Relaxed surfaces of PrNb3O9 (Pna21)

Miller indices refer to the conventional cell with roughly a = 6.6 Å, b = 12.5 Å, c = 7.7 Å. A slab's termination, or an adsorbate's site, needn't be the most stable one. Unless it was free, the lattice is the bulk crystal's, which may come from another functional.

A (010) slab (24 Nb, 72 O and 8 Pr atoms), relaxed in r2SCAN with the first 42 atoms held:
104
Lattice="7.6743 0 0 0 13.1299 0 0 0 28.0497" pbc="T T F"
O 3.827 0.458 11.741
O 3.827 7.023 11.741
Nb 5.615 0.01 12.054
Nb 1.778 6.555 12.088
Nb 5.615 6.574 12.054
Nb 1.778 13.12 12.088
Pr 0.002 3.616 12.386
O 7.665 6.107 12.401
Pr 0.002 10.181 12.386
O 7.665 12.671 12.401
O 1.711 1.879 12.584
O 5.998 1.857 12.579
O 1.711 8.444 12.584
O 5.998 8.422 12.579
O 2.252 6.423 14.024
O 5.459 6.4 14.026
O 2.252 12.988 14.024
O 5.459 12.965 14.026
O 5.948 3.904 14.149
O 5.948 10.469 14.149
O 1.758 3.921 14.151
O 1.758 10.486 14.151
O 3.857 2.102 14.277
O 3.857 8.667 14.277
O 0.019 1.963 14.593
O 0.019 8.528 14.593
Nb 5.772 1.839 14.765
Nb 1.978 1.865 14.77
Nb 1.978 8.43 14.77
Nb 5.772 8.404 14.765
Nb 1.978 5.147 15.616
Nb 5.772 5.122 15.621
Nb 1.978 11.712 15.616
Nb 5.772 11.687 15.621
O 0.019 5.246 15.793
O 0.019 11.81 15.793
O 3.857 5.385 16.109
O 3.857 11.95 16.109
O 1.758 0.639 16.235
O 5.948 0.621 16.237
O 1.758 7.204 16.235
O 5.948 7.186 16.237
O 5.852 3.046 7.712
O 1.859 9.621 7.71
O 1.986 5.865 7.877
O 5.734 12.418 7.862
O 7.605 1.156 7.951
O 5.786 5.76 8.006
O 0.111 7.714 7.956
O 1.915 12.339 8.012
O 3.779 1.143 8.147
O 3.936 7.716 8.157
Nb 1.668 1.081 8.477
Nb 5.567 1.248 8.515
O 1.896 3.021 8.493
Nb 6.048 7.628 8.484
Nb 2.147 7.826 8.516
O 5.826 9.569 8.51
Nb 5.794 4.245 9.127
Nb 1.918 10.821 9.126
Nb 1.95 4.72 9.297
Nb 5.766 11.281 9.287
O 3.833 4.539 9.585
O 3.877 11.102 9.565
O 7.607 4.305 9.828
O 0.101 10.876 9.835
O 5.344 2.458 10.047
O 2.35 9.036 10.048
O 6.09 0.116 10.141
O 1.616 6.704 10.149
O 1.517 0.785 10.279
O 6.188 7.308 10.28
O 2.098 4.625 11.513
O 5.565 4.741 11.517
O 5.579 11.189 11.517
O 2.151 11.33 11.516
Pr 3.875 3.002 11.865
Pr 3.8 9.569 11.866
O 2.188 3.159 16.333
O 5.542 9.715 16.335
O 5.399 3.122 16.364
O 2.329 9.698 16.365
O 1.767 5.207 17.787
O 1.704 11.746 17.838
O 5.954 11.762 17.801
Pr 0.038 0.38 17.915
O 6.022 5.171 17.85
Pr 0.008 6.948 17.916
Nb 5.654 3.18 18.234
Nb 2.066 9.75 18.235
O 7.58 2.893 18.272
Pr 3.919 6.325 18.304
O 0.143 9.465 18.286
Pr 3.808 12.892 18.306
Nb 1.883 3.34 18.712
Nb 5.835 9.904 18.725
O 5.451 1.438 18.846
O 2.277 8.007 18.836
O 2.162 1.429 18.882
O 3.966 3.88 18.869
O 5.562 7.99 18.884
O 3.751 10.45 18.879
O 1.51 3.966 20.274
O 6.205 10.518 20.291

A (110) slab (24 Nb, 72 O and 8 Pr atoms), relaxed in r2SCAN with the first 38 atoms held:
104
Lattice="7.6743 0 0 0 14.1078 0 0 0 28.0157" pbc="T T F"
O 1.622 3.335 11.866
O 6.089 3.322 11.885
O 0.02 5.651 11.937
O 2.252 10.243 12.137
O 5.459 10.235 12.158
O 2.161 7.268 12.51
O 5.548 7.253 12.527
O 1.758 12.564 12.474
O 5.948 12.558 12.491
O 2.161 1.113 12.982
O 5.548 1.107 13.004
O 2.111 4.925 13.591
O 5.595 4.916 13.605
Pr 0.002 13.984 13.566
Pr 0.002 7.488 13.859
O 0.02 2.502 13.989
O 3.856 2.846 14.013
Nb 5.815 3.048 14.009
Nb 1.935 3.056 13.984
Nb 1.978 11.059 14.007
Nb 5.772 11.052 14.032
O 0.019 11.262 14.002
O 3.857 11.606 14.026
Pr 3.839 6.62 14.157
Pr 3.839 0.123 14.45
O 1.758 9.192 14.41
O 5.948 9.182 14.425
O 1.711 13.001 15.012
O 5.998 12.995 15.034
O 5.595 1.544 15.541
O 2.111 1.55 15.525
O 5.998 6.84 15.506
O 1.711 6.855 15.489
O 1.622 3.873 15.857
O 6.089 3.865 15.879
O 3.857 8.457 16.079
O 2.252 10.786 16.131
O 5.459 10.773 16.15
O 2.389 7.822 7.704
O 5.293 7.775 7.708
O 3.779 5.454 7.841
O 0.029 5.909 7.776
Nb 1.948 6.202 8.326
Nb 5.865 6.217 8.379
Pr 3.847 9.583 8.543
Pr 3.836 3.179 8.913
O 1.795 2.091 9.259
O 5.897 2.107 9.277
O 2.132 4.674 9.697
O 5.532 4.703 9.681
O 1.789 9.941 9.669
O 5.908 9.937 9.675
O 1.584 6.971 10.045
O 6.232 6.986 10.056
O 3.853 11.516 10.122
O 2.187 13.638 10.19
O 5.513 13.631 10.192
O 0.013 11.836 10.394
O 3.857 8.429 10.549
Nb 1.939 11.859 10.742
Nb 5.791 11.855 10.752
Nb 1.887 1.343 10.907
Nb 5.781 1.331 10.907
O 3.846 1.829 10.881
Nb 1.81 8.645 11.128
Nb 5.699 8.641 11.125
O 0.006 0.925 11.295
Nb 1.912 5.251 11.546
Nb 5.815 5.222 11.574
O 3.862 5.416 11.66
O 7.673 8.703 11.676
O 3.836 5.405 16.34
O 0.024 8.692 16.355
Nb 1.978 8.885 16.442
Nb 5.749 8.857 16.469
O 3.844 13.183 16.721
Nb 1.862 5.467 16.891
Nb 5.647 5.462 16.888
O 0.009 12.279 17.135
Nb 1.944 12.777 17.109
Nb 5.724 12.765 17.109
Nb 5.776 2.248 17.274
Nb 1.954 2.253 17.264
O 0.02 5.679 17.467
O 3.851 2.272 17.622
O 1.675 0.477 17.824
O 6.024 0.47 17.826
O 0.016 2.592 17.894
O 2.395 7.121 17.959
O 5.422 7.137 17.97
O 2.071 4.171 18.34
O 5.626 4.167 18.346
O 1.695 9.405 18.335
O 5.969 9.434 18.319
O 2.06 12.001 18.739
O 5.632 12.017 18.756
Pr 7.673 10.929 19.103
Pr 0.01 4.525 19.473
Nb 2.028 7.891 19.637
Nb 5.786 7.906 19.69
O 3.866 8.199 20.24
O 7.617 8.654 20.174
O 1.456 6.332 20.307
O 6.226 6.286 20.312

A (010) slab (12 Nb, 36 O and 4 Pr atoms), relaxed in r2SCAN:
52
Lattice="6.5649 0 0 0 7.6743 0 0 0 27.2011" pbc="T T F"
O 1.567 3.842 7.36
O 2.136 0.005 7.665
Nb 1.985 1.999 7.973
Nb 1.986 5.693 7.975
O 3.697 2.387 8.23
O 3.696 5.295 8.23
O 6.533 1.652 8.487
O 6.536 6.03 8.488
O 1.929 2.181 9.936
O 1.933 5.51 9.938
O 6.148 3.841 10.209
Nb 6.477 1.863 10.295
Pr 3.692 3.842 10.287
Nb 6.476 5.799 10.296
O 0.498 0.004 10.709
O 4.68 1.661 10.923
O 4.682 6.025 10.926
Pr 2.91 0.005 10.993
O 0.162 2.14 12.439
O 0.166 5.547 12.438
O 2.694 1.846 12.506
O 2.696 5.842 12.509
O 4.534 3.844 12.697
O 4.6 0.007 13.024
Nb 4.761 1.957 13.216
Nb 4.76 5.728 13.215
Nb 1.478 1.957 13.985
Nb 1.478 5.728 13.986
O 1.318 0.007 14.177
O 1.251 3.844 14.504
O 5.976 1.846 14.695
O 5.978 5.842 14.692
O 3.444 2.14 14.762
O 3.448 5.547 14.764
Pr 6.192 0.005 16.208
O 1.398 1.661 16.278
O 1.399 6.025 16.275
O 3.78 0.004 16.492
Nb 3.195 1.863 16.906
Pr 0.41 3.842 16.914
Nb 3.194 5.799 16.905
O 2.866 3.841 16.992
O 5.212 2.181 17.265
O 5.215 5.51 17.263
O 3.251 1.652 18.714
O 3.254 6.03 18.713
O 0.414 2.387 18.971
O 0.414 5.295 18.971
Nb 5.268 1.999 19.228
Nb 5.269 5.693 19.226
O 5.418 0.005 19.536
O 4.849 3.842 19.841

A (011) slab (24 Nb, 72 O and 8 Pr atoms), relaxed in r2SCAN with the first 38 atoms held:
104
Lattice="6.5649 0 0 0 14.6569 0 0 0 28.6119" pbc="T T F"
Nb 4.7 0.038 12.016
Pr 3.616 3.58 12.024
O 6.107 3.586 12.006
Nb 5.147 7.366 12.016
O 3.741 10.915 12.006
Pr 6.231 10.908 12.024
Nb 1.865 6.645 12.459
Nb 1.418 13.974 12.459
O 3.921 6.003 12.595
O 5.926 13.331 12.595
O 6.423 6.153 13.083
O 3.425 13.481 13.083
O 4.463 1.442 13.359
O 1.879 4.643 13.376
O 5.385 8.77 13.359
O 1.404 11.972 13.376
Nb 6.555 4.256 13.693
Nb 3.292 11.584 13.693
O 4.708 4.009 14.294
O 2.102 7.209 14.318
O 5.139 11.338 14.294
O 1.18 14.538 14.318
O 0.165 2.494 14.592
O 3.117 9.823 14.592
O 2.661 2.645 15.073
O 0.621 9.973 15.073
Nb 4.725 2.029 15.246
Nb 5.122 9.357 15.246
O 0.458 5.033 15.62
Pr 2.949 5.052 15.623
Pr 0.334 12.381 15.623
O 2.824 12.362 15.62
Nb 1.443 1.299 15.694
Nb 1.839 8.627 15.694
O 3.448 0.505 15.814
O 6.4 7.834 15.814
O 5.944 0.866 16.166
O 3.904 8.195 16.166
O 4.72 5.863 7.339
O 5.127 13.191 7.339
O 2.363 3.147 7.94
O 0.92 10.475 7.94
O 0.797 5.884 8.485
O 2.485 13.213 8.485
Nb 5.338 5.313 8.842
Nb 4.509 12.642 8.842
O 6.408 3.642 9.1
Nb 1.857 4.382 9.137
O 3.44 10.97 9.1
Nb 1.426 11.711 9.137
O 0.478 0.898 9.174
Pr 2.785 0.987 9.153
O 2.804 8.227 9.174
Pr 0.497 8.316 9.153
O 3.807 4.499 9.692
O 6.04 11.828 9.692
O 5.358 6.716 10.175
O 4.489 14.045 10.175
Nb 6.507 2.113 10.385
Nb 3.34 9.442 10.385
O 1.818 2.858 10.522
O 1.464 10.187 10.522
O 4.611 1.87 10.568
O 5.236 9.199 10.568
O 1.854 5.519 10.97
O 1.428 12.847 10.97
O 2.637 0.563 11.602
O 0.646 7.891 11.602
O 0.072 0.819 11.88
O 3.211 8.148 11.88
O 4.582 3.16 16.797
O 5.265 10.489 16.797
Nb 0.003 6.249 16.958
Nb 3.28 13.577 16.958
O 4.688 5.8 17.138
O 1.839 6.946 17.083
O 5.159 13.128 17.138
O 1.443 14.274 17.083
O 1.188 2.206 17.459
O 2.094 9.534 17.459
O 2.508 4.407 17.919
O 0.774 11.736 17.919
Pr 6.175 0.319 18.549
O 0.077 4.889 18.501
Pr 3.673 7.647 18.549
O 3.205 12.218 18.501
O 3.781 0.31 18.627
Nb 4.537 4.207 18.629
O 6.067 7.638 18.627
Nb 5.311 11.535 18.629
Nb 1.228 3.324 18.89
Nb 2.055 10.653 18.89
O 5.766 2.778 19.306
O 4.082 10.106 19.306
O 4.234 5.602 19.703
O 5.614 12.931 19.703
O 3.085 3.143 19.837
O 0.198 10.472 19.837
O 1.244 1.367 19.995
O 2.039 8.696 19.995
Nb 3.122 1.212 20.153
Nb 0.16 8.541 20.153
O 3.771 0.621 21.627
O 6.076 7.949 21.627

A (100) slab (24 Nb, 72 O and 8 Pr atoms), relaxed in r2SCAN with the first 39 atoms held:
104
Lattice="7.6743 0 0 0 12.4872 0 0 0 28.8146" pbc="T T F"
O 0.019 9.966 12.048
Nb 1.978 9.788 12.146
O 1.711 11.974 12.133
Nb 5.772 9.794 12.172
O 5.998 11.98 12.154
Nb 5.815 3.545 12.594
Nb 1.935 3.55 12.568
O 2.161 5.736 12.585
O 5.548 5.731 12.607
O 3.856 3.722 12.692
O 0.02 4.038 12.831
O 1.758 8.324 13.372
O 5.948 8.322 13.39
O 3.827 0.33 13.553
Pr 0.002 6.558 13.677
O 1.622 1.955 13.846
O 6.089 1.952 13.869
Nb 5.615 0.017 14.002
Nb 1.778 12.47 14.021
O 2.252 10.535 14.153
O 5.459 10.533 14.176
Pr 3.839 5.929 14.345
O 7.665 12.157 14.47
O 2.111 4.166 14.633
O 5.595 4.164 14.65
O 3.857 8.449 15.192
O 0.019 8.765 15.331
O 1.711 6.756 15.415
O 5.998 6.751 15.437
Nb 1.978 8.942 15.429
Nb 5.772 8.937 15.454
O 2.161 0.507 15.868
O 5.548 0.513 15.89
Nb 1.935 2.694 15.851
Nb 5.815 2.699 15.876
O 3.856 2.522 15.974
O 0.02 2.206 16.113
O 1.758 10.407 16.655
O 5.948 10.409 16.672
O 2.028 3.452 7.776
O 5.655 3.483 7.796
Pr 3.821 4.823 8.154
O 3.857 8.992 8.433
O 0.021 8.859 8.462
O 1.951 6.81 8.821
O 5.759 6.824 8.814
Nb 1.989 8.766 9.034
Nb 5.794 8.766 9.033
O 2.211 0.615 9.191
O 5.485 0.636 9.202
Nb 1.908 2.432 9.321
Nb 5.782 2.458 9.335
O 0.011 2.065 9.58
O 3.843 2.972 9.581
O 1.707 10.374 9.988
O 6.005 10.389 9.99
O 1.565 4.295 10.449
O 3.846 5.832 10.369
Pr 0.004 12.157 10.361
O 6.143 4.301 10.475
Nb 1.805 6.115 10.729
Nb 5.706 6.095 10.725
O 2.267 8.189 10.858
O 5.504 8.199 10.867
Pr 3.845 0.25 11.054
O 0.001 6.596 11.091
O 2.144 2.063 11.39
O 5.555 2.07 11.407
O 3.86 10.265 11.812
O 3.84 5.883 16.83
Pr 0.007 12.086 16.942
O 1.612 4.286 17.063
O 6.105 4.285 17.087
Nb 5.65 6.245 17.37
Nb 1.901 6.254 17.377
O 2.272 8.179 17.399
O 5.444 8.179 17.421
Pr 3.846 0.279 17.644
O 0.009 6.563 17.743
O 2.158 2.092 17.834
O 5.54 2.094 17.844
O 0.014 10.143 18.627
O 3.851 10.246 18.613
O 1.681 12.26 18.686
O 6.024 12.269 18.695
Nb 1.923 9.71 18.91
Nb 5.781 9.724 18.943
Nb 1.953 3.476 19.115
Nb 5.755 3.483 19.119
O 2.08 5.625 19.191
O 5.604 5.631 19.195
O 3.85 3.685 19.383
O 0.007 4.04 19.522
O 1.574 8.249 19.876
O 6.119 8.26 19.905
Pr 0.004 6.462 20.074
O 3.847 0.34 20.426
O 1.791 2.157 20.419
O 5.902 2.155 20.431
Nb 1.858 0.074 20.474
Nb 5.857 0.095 20.48
O 2.06 10.712 20.678
O 5.634 10.724 20.688
O 0.015 0.14 21.14
